Relaxed structures: Cmcm BaZnOS(110) on P42/mnm TiO2(110)

1 cell of BaZnOS(110) on 2 of TiO2(110), with [001] along [001]; the film is strained by −2.9% and −3.4% in the plane and +1.9% along its normal. The learned potential PET-MAD placed the film on the substrate, for up to three pairs of terminations. DFT then relaxed up to 6 Å on each side of the interface, with the rest of the substrate held and the rest of the film rigid, and the same atoms of each slab alone.

The interface (10 Ba, 58 O, 10 S, 24 Ti and 10 Zn atoms), relaxed in r2SCAN+rVV10:
112
Lattice="5.9148 0 0 0 6.4877 0 0 0 51.2" pbc="T T F"
O 0.01 6.484 6.731
O 2.968 6.484 6.731
Ti 1.497 0.003 7.793
Ti 4.454 0.003 7.793
O 1.484 2.026 7.859
O 4.441 2.026 7.859
O 1.485 4.46 7.865
O 4.442 4.46 7.865
Ti 0.004 3.245 8.187
Ti 2.961 3.245 8.187
O 0 0.003 9.27
O 2.958 0.003 9.27
O 0 3.242 9.984
O 2.957 3.242 9.984
Ti 0.012 6.487 11.122
Ti 2.969 6.487 11.122
O 1.478 1.298 11.231
O 4.436 1.298 11.231
O 1.478 5.187 11.23
O 4.435 5.187 11.23
Ti 1.478 3.243 11.342
Ti 4.436 3.243 11.342
O 0 3.244 12.518
O 2.957 3.244 12.518
O 0 0 13.222
O 2.957 0 13.222
Ti 1.479 0 14.492
Ti 4.436 0 14.492
O 1.479 1.974 14.492
O 4.436 1.974 14.492
Ti 0 3.244 14.492
Ti 2.957 3.244 14.492
O 1.479 4.514 14.492
O 4.436 4.514 14.492
O 0 0 15.762
O 2.957 0 15.762
O 0 3.244 16.466
O 2.957 3.244 16.466
Ti 0 0 17.736
Ti 2.957 0 17.736
O 1.479 1.27 17.736
O 4.436 1.27 17.736
Ti 1.479 3.244 17.736
Ti 4.436 3.244 17.736
O 1.479 5.218 17.736
O 4.436 5.218 17.736
O 0 3.244 19.006
O 2.957 3.244 19.006
O 0 0 19.71
O 2.957 0 19.71
O 4.436 1.974 20.935
Ti 4.429 0.003 20.984
O 1.479 1.975 20.971
Ti 2.963 3.238 20.987
Ti 5.903 3.236 20.985
O 1.479 4.519 21.013
O 4.436 4.519 20.986
Ti 1.471 6.486 20.959
O 2.969 0.034 22.252
O 5.907 0.034 22.252
O 3.01 3.161 22.938
O 5.861 3.16 22.936
Ti 1.476 3.08 24.064
O 1.48 5.164 24.097
O 4.438 5.184 24.123
Ti 0.024 6.375 24.216
Ti 2.931 6.374 24.217
O 1.48 1.2 24.27
O 4.439 1.247 24.414
Ti 4.434 3.279 24.389
O 0.107 3.329 25.459
O 2.858 3.329 25.461
O 0.07 6.214 26.164
O 2.892 6.215 26.164
Zn 4.439 0.89 26.37
Zn 1.481 4.734 26.464
Ba 1.482 1.416 27.79
S 4.441 2.411 27.902
Ba 4.44 5.305 28.744
S 1.482 4.353 28.836
Zn 4.44 1.778 30.024
O 0 0.568 30.327
O 2.964 0.568 30.326
Zn 1.482 5.87 30.633
S 4.441 3.515 31.475
Ba 1.482 2.428 31.807
Ba 4.439 6.432 32.603
S 1.48 5.344 32.937
Zn 4.44 2.955 33.731
O 0.003 1.743 34.121
O 2.962 1.742 34.121
Zn 1.482 0.53 34.512
S 4.441 4.628 35.306
Ba 1.482 3.54 35.639
Ba 4.439 1.057 36.435
S 1.48 6.457 36.768
Zn 4.44 4.068 37.562
O 0.003 2.856 37.953
O 2.962 2.855 37.952
Zn 1.482 1.643 38.343
S 4.438 5.785 39.105
Ba 1.481 4.684 39.467
Ba 4.438 2.219 40.258
S 1.48 1.154 40.628
Zn 4.439 5.319 41.373
O 2.972 4.06 41.745
O 5.905 4.06 41.746
Zn 1.483 2.872 42.229
S 4.438 0.31 43.117
Ba 1.479 5.968 43.253
Ba 4.44 3.288 43.929
S 1.482 2.652 44.503

The strained slab of Cmcm BaZnOS(110) alone (10 Ba, 10 O, 10 S and 10 Zn atoms), relaxed in r2SCAN+rVV10:
40
Lattice="5.9148 0 0 0 6.4877 0 0 0 32" pbc="T T F"
Zn 4.438 0.511 6.922
O 0.022 6.005 7.306
O 2.941 6.004 7.308
Zn 1.48 4.924 7.595
S 4.438 2.445 8.082
Ba 1.481 1.347 8.55
Ba 4.438 5.197 9.413
S 1.48 4.141 9.748
Zn 4.438 1.817 10.397
O 0.007 0.627 10.838
O 2.955 0.627 10.839
Zn 1.48 5.902 11.241
S 4.439 3.502 12.046
Ba 1.481 2.415 12.378
Ba 4.438 6.42 13.174
S 1.479 5.332 13.507
Zn 4.439 2.942 14.302
O 0.002 1.731 14.692
O 2.961 1.729 14.691
Zn 1.481 0.517 15.082
S 4.439 4.615 15.877
Ba 1.481 3.528 16.21
Ba 4.438 1.045 17.006
S 1.479 6.444 17.339
Zn 4.439 4.055 18.133
O 0.002 2.844 18.524
O 2.961 2.842 18.523
Zn 1.481 1.63 18.914
S 4.437 5.773 19.675
Ba 1.479 4.671 20.037
Ba 4.436 2.207 20.829
S 1.478 1.142 21.198
Zn 4.438 5.307 21.944
O 2.97 4.047 22.316
O 5.903 4.047 22.317
Zn 1.481 2.859 22.799
S 4.436 0.298 23.687
Ba 1.477 5.955 23.824
Ba 4.439 3.275 24.5
S 1.48 2.64 25.073

The interface (10 Ba, 58 O, 10 S, 24 Ti and 10 Zn atoms), relaxed in r2SCAN+rVV10:
112
Lattice="5.9148 0 0 0 6.4877 0 0 0 51.84" pbc="T T F"
O 0.01 6.484 6.804
O 2.968 6.484 6.804
Ti 1.497 0.003 7.866
Ti 4.454 0.003 7.866
O 1.484 2.026 7.932
O 4.441 2.026 7.932
O 1.485 4.46 7.938
O 4.442 4.46 7.938
Ti 0.004 3.245 8.26
Ti 2.961 3.245 8.26
O 0 0.003 9.343
O 2.958 0.003 9.343
O 0 3.242 10.057
O 2.957 3.242 10.057
Ti 0.012 6.487 11.195
Ti 2.969 6.487 11.195
O 1.478 1.298 11.304
O 4.436 1.298 11.304
O 1.478 5.187 11.303
O 4.435 5.187 11.303
Ti 1.478 3.243 11.415
Ti 4.436 3.243 11.415
O 0 3.244 12.591
O 2.957 3.244 12.591
O 0 0 13.295
O 2.957 0 13.295
Ti 1.479 0 14.565
Ti 4.436 0 14.565
O 1.479 1.974 14.565
O 4.436 1.974 14.565
Ti 0 3.244 14.565
Ti 2.957 3.244 14.565
O 1.479 4.514 14.565
O 4.436 4.514 14.565
O 0 0 15.835
O 2.957 0 15.835
O 0 3.244 16.539
O 2.957 3.244 16.539
Ti 0 0 17.809
Ti 2.957 0 17.809
O 1.479 1.27 17.809
O 4.436 1.27 17.809
Ti 1.479 3.244 17.809
Ti 4.436 3.244 17.809
O 1.479 5.218 17.809
O 4.436 5.218 17.809
O 0 3.244 19.079
O 2.957 3.244 19.079
O 0 0 19.783
O 2.957 0 19.783
Ti 1.479 0.056 20.989
Ti 4.433 0.051 20.991
O 1.481 1.963 21.017
O 1.478 4.532 21.045
O 4.438 1.955 21.055
Ti 2.944 3.284 21.113
Ti 5.912 3.282 21.11
O 4.436 4.534 21.076
O 0.031 0.017 22.33
O 2.927 0.014 22.336
O 0.052 3.212 23.001
O 2.911 3.215 23.001
O 4.436 5.207 24.133
Ti 2.978 6.468 24.183
Ti 5.884 6.472 24.166
O 4.435 1.244 24.301
Ti 1.454 3.171 24.417
Ti 4.413 3.252 24.369
O 1.476 1.209 24.481
O 1.473 5.258 24.516
O 2.979 3.268 25.539
O 5.878 3.268 25.54
S 4.391 6.146 26.855
Ba 1.439 5.126 27.435
Ba 4.398 2.628 27.997
S 1.439 1.66 28.389
Zn 4.392 5.735 29.17
O 2.911 4.525 29.586
O 5.877 4.526 29.583
Zn 1.436 3.252 30.002
S 4.394 0.953 30.757
Ba 1.437 6.372 31.097
Ba 4.394 3.903 31.889
S 1.436 2.811 32.275
Zn 4.394 0.455 33.034
O 2.916 5.73 33.424
O 5.872 5.731 33.425
Zn 1.437 4.518 33.815
S 4.395 2.128 34.61
Ba 1.437 1.041 34.942
Ba 4.393 5.045 35.738
S 1.435 3.957 36.071
Zn 4.394 1.568 36.865
O 2.916 0.355 37.255
O 5.872 0.356 37.256
Zn 1.437 5.631 37.647
S 4.395 3.241 38.441
Ba 1.437 2.153 38.774
Ba 4.393 6.158 39.57
S 1.435 5.07 39.903
Zn 4.395 2.677 40.708
O 2.919 1.459 41.098
O 5.87 1.459 41.096
Zn 1.437 0.265 41.551
S 4.392 4.431 42.197
Ba 1.436 3.376 42.54
Ba 4.394 0.743 43.389
S 1.435 6.132 43.858
Zn 4.395 3.651 44.356
O 2.939 2.563 44.638
O 5.85 2.561 44.629
Zn 1.436 1.582 45.024

The strained slab of Cmcm BaZnOS(110) alone (10 Ba, 10 O, 10 S and 10 Zn atoms), relaxed in r2SCAN+rVV10:
40
Lattice="5.9148 0 0 0 6.4877 0 0 0 32" pbc="T T F"
S 4.401 5.918 6.926
Ba 1.443 5.296 7.492
Ba 4.401 2.601 8.155
S 1.443 1.777 8.321
Zn 4.401 5.709 9.202
O 2.909 4.526 9.68
O 5.893 4.526 9.68
Zn 1.443 3.271 10.054
S 4.401 0.943 10.799
Ba 1.443 6.368 11.17
Ba 4.401 3.905 11.959
S 1.443 2.8 12.325
Zn 4.401 0.455 13.086
O 2.923 5.729 13.476
O 5.879 5.731 13.477
Zn 1.443 4.518 13.867
S 4.402 2.127 14.662
Ba 1.443 1.04 14.995
Ba 4.4 5.045 15.791
S 1.441 3.957 16.124
Zn 4.401 1.568 16.918
O 2.923 0.355 17.308
O 5.879 0.356 17.309
Zn 1.443 5.63 17.699
S 4.402 3.24 18.494
Ba 1.443 2.153 18.826
Ba 4.4 6.158 19.622
S 1.441 5.07 19.955
Zn 4.401 2.676 20.76
O 5.876 1.459 21.149
O 2.926 1.459 21.15
Zn 1.444 0.264 21.604
S 4.399 4.43 22.25
Ba 1.443 3.375 22.593
Ba 4.4 0.743 23.442
S 1.441 6.131 23.91
Zn 4.402 3.651 24.408
O 2.946 2.562 24.69
O 5.857 2.561 24.681
Zn 1.443 1.581 25.076

The interface (10 Ba, 58 O, 10 S, 24 Ti and 10 Zn atoms), relaxed in r2SCAN+rVV10:
112
Lattice="5.9148 0 0 0 6.4877 0 0 0 51.2" pbc="T T F"
O 0.01 6.484 6.59
O 2.968 6.484 6.59
Ti 1.497 0.003 7.652
Ti 4.454 0.003 7.652
O 1.484 2.026 7.718
O 4.441 2.026 7.718
O 1.485 4.46 7.723
O 4.442 4.46 7.723
Ti 0.004 3.245 8.045
Ti 2.961 3.245 8.045
O 0 0.003 9.128
O 2.958 0.003 9.128
O 0 3.242 9.842
O 2.957 3.242 9.842
Ti 0.012 6.487 10.98
Ti 2.969 6.487 10.98
O 1.478 1.298 11.089
O 4.436 1.298 11.089
O 1.478 5.187 11.089
O 4.435 5.187 11.089
Ti 1.478 3.243 11.201
Ti 4.436 3.243 11.201
O 0 3.244 12.377
O 2.957 3.244 12.377
O 0 0 13.081
O 2.957 0 13.081
Ti 1.479 0 14.351
Ti 4.436 0 14.351
O 1.479 1.974 14.351
O 4.436 1.974 14.351
Ti 0 3.244 14.351
Ti 2.957 3.244 14.351
O 1.479 4.514 14.351
O 4.436 4.514 14.351
O 0 0 15.62
O 2.957 0 15.62
O 0 3.244 16.324
O 2.957 3.244 16.324
Ti 0 0 17.594
Ti 2.957 0 17.594
O 1.479 1.27 17.594
O 4.436 1.27 17.594
Ti 1.479 3.244 17.594
Ti 4.436 3.244 17.594
O 1.479 5.218 17.594
O 4.436 5.218 17.594
O 0 3.244 18.864
O 2.957 3.244 18.864
O 0 0 19.568
O 2.957 0 19.568
Ti 4.408 0.006 20.707
O 1.481 1.969 20.842
O 4.44 1.966 20.838
Ti 1.341 0.004 20.889
Ti 2.927 3.229 20.925
Ti 5.887 3.253 20.889
O 1.481 4.521 20.875
O 4.439 4.527 20.869
O 2.959 0.022 22.046
O 0.012 0.028 22.143
O 0.015 3.2 22.841
O 2.972 3.191 22.851
Ti 2.968 6.382 23.782
Ti 1.426 3.238 24.206
Ti 4.432 3.24 24.242
O 1.519 5.22 24.163
O 4.419 5.222 24.156
O 1.561 1.196 24.299
O 4.368 1.194 24.301
Ti 0.005 0.03 24.372
O 0 3.198 25.339
O 2.967 3.32 25.479
S 0.003 6.195 26.691
Ba 2.958 0.863 26.779
Zn 2.96 3.742 27.565
Zn 0.002 1.463 28.241
O 1.573 2.528 28.171
O 4.347 2.528 28.172
S 2.96 5.443 29.104
Ba 0.003 4.366 29.438
Ba 2.961 1.889 30.39
S 0.003 0.807 30.598
Zn 2.96 4.925 31.41
O 1.477 3.732 31.805
O 4.444 3.731 31.805
Zn 0.003 2.51 32.186
S 2.962 0.12 32.981
Ba 0.003 5.52 33.313
Ba 2.96 3.037 34.109
S 0.001 1.949 34.442
Zn 2.961 6.047 35.237
O 1.483 4.834 35.627
O 4.439 4.836 35.627
Zn 0.003 3.622 36.018
S 2.962 1.232 36.812
Ba 0.003 0.145 37.145
Ba 2.96 4.15 37.941
S 0.001 3.062 38.274
Zn 2.961 0.672 39.068
O 1.483 5.947 39.458
O 4.439 5.949 39.459
Zn 0.004 4.746 39.818
S 2.959 2.358 40.662
Ba 0.003 1.333 40.845
Ba 2.96 5.32 41.893
S 0.002 4.159 42.083
Zn 2.958 1.877 43.09
O 1.407 0.698 43.227
O 4.512 0.7 43.22
Zn 0.003 5.967 43.335
S 2.956 3.565 44.583
Ba 5.913 2.432 44.667

The strained slab of Cmcm BaZnOS(110) alone (10 Ba, 10 O, 10 S and 10 Zn atoms), relaxed in r2SCAN+rVV10:
40
Lattice="5.9148 0 0 0 6.4877 0 0 0 32" pbc="T T F"
Ba 2.96 0.764 6.964
S 0.002 6.111 7.025
Zn 2.959 3.7 8.309
O 1.56 2.471 8.419
O 4.359 2.471 8.416
Zn 0.002 1.307 8.539
S 2.959 5.524 9.529
Ba 0.002 4.353 9.727
Ba 2.959 1.841 10.796
S 0.001 0.817 10.97
Zn 2.959 4.918 11.804
O 1.485 3.715 12.175
O 4.433 3.715 12.175
Zn 0.002 2.508 12.561
S 2.96 0.118 13.356
Ba 0.002 5.518 13.688
Ba 2.958 3.035 14.484
S 0 1.947 14.818
Zn 2.959 6.046 15.612
O 1.481 4.833 16.002
O 4.437 4.834 16.003
Zn 0.002 3.621 16.393
S 2.96 1.231 17.188
Ba 0.002 0.143 17.52
Ba 2.958 4.148 18.316
S 0 3.06 18.649
Zn 2.959 0.671 19.443
O 1.481 5.946 19.833
O 4.437 5.947 19.834
Zn 0.002 4.745 20.193
S 2.957 2.356 21.037
Ba 0.001 1.332 21.221
Ba 2.958 5.319 22.268
S 0 4.157 22.458
Zn 2.957 1.875 23.465
O 1.405 0.697 23.602
O 4.51 0.699 23.595
Zn 0.001 5.966 23.71
Ba 5.911 2.43 25.042
S 2.954 3.563 24.959
